Relaxed structures: Fm-3m NaBr(100) on P-3m1 Nd2O2Se(0001)

5 cells of NaBr(100) on 6 of Nd2O2Se(0001), with [011] along [11-20]; the film is strained by −0.4% and −4.2% in the plane and +1.0% along its normal. The learned potential PET-MAD placed the film on the substrate, for up to three pairs of terminations. DFT then relaxed up to 6 Å on each side of the interface, with the rest of the substrate held and the rest of the film rigid, and the same atoms of each slab alone.

The interface (35 Br, 35 Na, 36 Nd, 36 O and 18 Se atoms), relaxed in r2SCAN+rVV10:
160
Lattice="3.9906 0 0 0 20.7356 0 0 0 53.76" pbc="T T F"
O 3.989 2.302 6.733
O 1.994 5.758 6.733
O 3.989 9.214 6.733
O 1.994 12.67 6.733
O 3.989 16.126 6.733
O 1.994 19.582 6.733
Nd 1.993 1.152 7.31
Nd 3.988 4.608 7.31
Nd 1.993 8.064 7.31
Nd 3.988 11.52 7.31
Nd 1.993 14.976 7.31
Nd 3.988 18.431 7.31
Se 3.99 0.004 9.414
Se 1.994 3.459 9.414
Se 3.99 6.915 9.414
Se 1.994 10.371 9.414
Se 3.99 13.827 9.414
Se 1.994 17.283 9.414
Nd 0 2.304 11.52
Nd 1.995 5.76 11.52
Nd 0 9.216 11.52
Nd 1.995 12.672 11.52
Nd 0 16.128 11.52
Nd 1.995 19.584 11.52
O 1.995 1.152 12.124
O 0 4.608 12.124
O 1.995 8.064 12.124
O 0 11.52 12.124
O 1.995 14.976 12.124
O 0 18.432 12.124
O 0 2.304 13.888
O 1.995 5.76 13.888
O 0 9.216 13.888
O 1.995 12.672 13.888
O 0 16.128 13.888
O 1.995 19.584 13.888
Nd 1.995 1.152 14.493
Nd 0 4.608 14.493
Nd 1.995 8.064 14.493
Nd 0 11.52 14.493
Nd 1.995 14.976 14.493
Nd 0 18.432 14.493
Se 0 0 16.518
Se 1.995 3.456 16.518
Se 0 6.912 16.518
Se 1.995 10.368 16.518
Se 0 13.824 16.518
Se 1.995 17.28 16.518
Nd 0 2.304 18.543
Nd 1.995 5.76 18.543
Nd 0 9.216 18.543
Nd 1.995 12.672 18.543
Nd 0 16.128 18.543
Nd 1.995 19.584 18.543
O 1.995 1.152 19.148
O 0 4.608 19.148
O 1.995 8.064 19.148
O 0 11.52 19.148
O 1.995 14.976 19.148
O 0 18.432 19.148
O 0 2.304 20.911
O 1.995 5.76 20.911
O 0 9.216 20.911
O 1.995 12.672 20.911
O 0 16.128 20.911
O 1.995 19.584 20.911
Nd 1.992 1.154 21.506
Nd 0.002 4.616 21.497
Nd 1.995 8.067 21.515
Nd 0.001 11.516 21.536
Nd 1.995 14.97 21.543
Nd 0.002 18.43 21.528
Se 2.004 3.451 23.451
Se 0 6.908 23.481
Se 3.968 20.725 23.531
Se 1.996 10.371 23.574
Se 0.001 13.826 23.633
Se 2.01 17.296 23.622
Nd 0.039 2.357 25.451
Nd 1.965 5.709 25.466
Nd 0.049 9.117 25.582
Nd 1.909 19.698 25.624
Nd 1.941 12.627 25.698
Nd 0.082 16.183 25.698
O 3.929 4.609 25.994
O 2.067 1.281 26.07
O 2.093 7.944 26.066
O 3.843 11.379 26.263
O 2.173 14.954 26.278
O 3.848 18.557 26.272
Na 3.155 10.759 28.797
Na 3.019 14.765 28.84
Na 3.204 18.786 28.795
Br 1.113 0.115 28.935
Br 1.165 12.757 28.916
Br 1.067 16.756 28.885
Br 1.196 4.396 28.973
Br 0.992 8.656 28.959
Na 3.052 2.228 29.069
Na 3.098 6.539 29.072
Na 1.114 0.177 31.929
Br 3.119 2.284 31.944
Na 1.12 4.389 31.938
Na 1.099 8.595 31.934
Br 3.096 10.652 31.895
Na 1.11 12.702 31.939
Br 3.106 14.757 31.89
Na 1.107 16.809 31.923
Br 3.102 18.86 31.887
Br 3.104 6.488 31.952
Br 1.11 0.24 34.901
Na 3.105 2.314 34.901
Br 1.11 4.387 34.901
Na 3.105 6.461 34.901
Br 1.11 8.534 34.901
Na 3.105 10.608 34.901
Br 1.11 12.682 34.901
Na 3.105 14.755 34.901
Br 1.11 16.829 34.901
Na 3.105 18.902 34.901
Na 1.11 0.24 37.876
Br 3.105 2.314 37.876
Na 1.11 4.387 37.876
Br 3.105 6.461 37.876
Na 1.11 8.534 37.876
Br 3.105 10.608 37.876
Na 1.11 12.682 37.876
Br 3.105 14.755 37.876
Na 1.11 16.829 37.876
Br 3.105 18.902 37.876
Br 1.11 0.24 40.852
Na 3.105 2.314 40.852
Br 1.11 4.387 40.852
Na 3.105 6.461 40.852
Br 1.11 8.534 40.852
Na 3.105 10.608 40.852
Br 1.11 12.682 40.852
Na 3.105 14.755 40.852
Br 1.11 16.829 40.852
Na 3.105 18.902 40.852
Na 1.117 0.242 43.847
Br 3.108 2.312 43.807
Na 1.117 4.389 43.847
Br 3.108 6.459 43.807
Na 1.117 8.536 43.847
Br 3.108 10.606 43.807
Na 1.117 12.683 43.847
Br 3.108 14.753 43.807
Na 1.117 16.83 43.847
Br 3.108 18.9 43.807
Na 3.109 2.311 46.727
Na 3.109 6.458 46.727
Na 3.109 10.605 46.727
Na 3.109 14.752 46.727
Na 3.109 18.899 46.727
Br 1.113 0.236 46.872
Br 1.113 4.383 46.872
Br 1.113 8.53 46.872
Br 1.113 12.677 46.872
Br 1.113 16.824 46.872

The strained slab of Fm-3m NaBr(100) alone (35 Br and 35 Na atoms), relaxed in r2SCAN+rVV10:
70
Lattice="3.9906 0 0 0 20.7356 0 0 0 32" pbc="T T F"
Br 1.133 0.229 7.008
Br 1.129 4.375 7.009
Br 1.132 8.522 7.01
Br 1.131 12.667 7.024
Br 1.13 16.817 7.01
Na 3.13 2.303 7.157
Na 3.127 6.448 7.154
Na 3.127 10.593 7.16
Na 3.127 14.744 7.159
Na 3.128 18.89 7.156
Na 1.129 0.227 10.017
Na 1.127 4.379 10.019
Na 1.125 8.522 10.021
Na 1.119 12.668 10.011
Na 1.123 16.817 10.02
Br 3.12 2.304 10.067
Br 3.12 6.449 10.065
Br 3.12 10.595 10.068
Br 3.118 14.744 10.068
Br 3.123 18.89 10.066
Br 1.125 0.232 13.02
Na 3.12 2.306 13.02
Br 1.125 4.38 13.02
Na 3.12 6.453 13.02
Br 1.125 8.527 13.02
Na 3.12 10.6 13.02
Br 1.125 12.674 13.02
Na 3.12 14.747 13.02
Br 1.125 16.821 13.02
Na 3.12 18.894 13.02
Na 1.125 0.232 15.996
Br 3.12 2.306 15.996
Na 1.125 4.38 15.996
Br 3.12 6.453 15.996
Na 1.125 8.527 15.996
Br 3.12 10.6 15.996
Na 1.125 12.674 15.996
Br 3.12 14.747 15.996
Na 1.125 16.821 15.996
Br 3.12 18.894 15.996
Br 1.125 0.232 18.972
Na 3.12 2.306 18.972
Br 1.125 4.38 18.972
Na 3.12 6.453 18.972
Br 1.125 8.527 18.972
Na 3.12 10.6 18.972
Br 1.125 12.674 18.972
Na 3.12 14.747 18.972
Br 1.125 16.821 18.972
Na 3.12 18.894 18.972
Br 3.123 2.304 21.927
Br 3.123 6.451 21.927
Br 3.123 10.598 21.927
Br 3.123 14.745 21.927
Br 3.123 18.892 21.927
Na 1.132 0.234 21.967
Na 1.132 4.381 21.967
Na 1.132 8.528 21.967
Na 1.132 12.675 21.967
Na 1.132 16.822 21.967
Na 3.124 2.303 24.847
Na 3.124 6.45 24.847
Na 3.124 10.597 24.847
Na 3.124 14.744 24.847
Na 3.124 18.892 24.847
Br 1.128 0.228 24.992
Br 1.128 4.375 24.992
Br 1.128 8.522 24.992
Br 1.128 12.669 24.992
Br 1.128 16.816 24.992
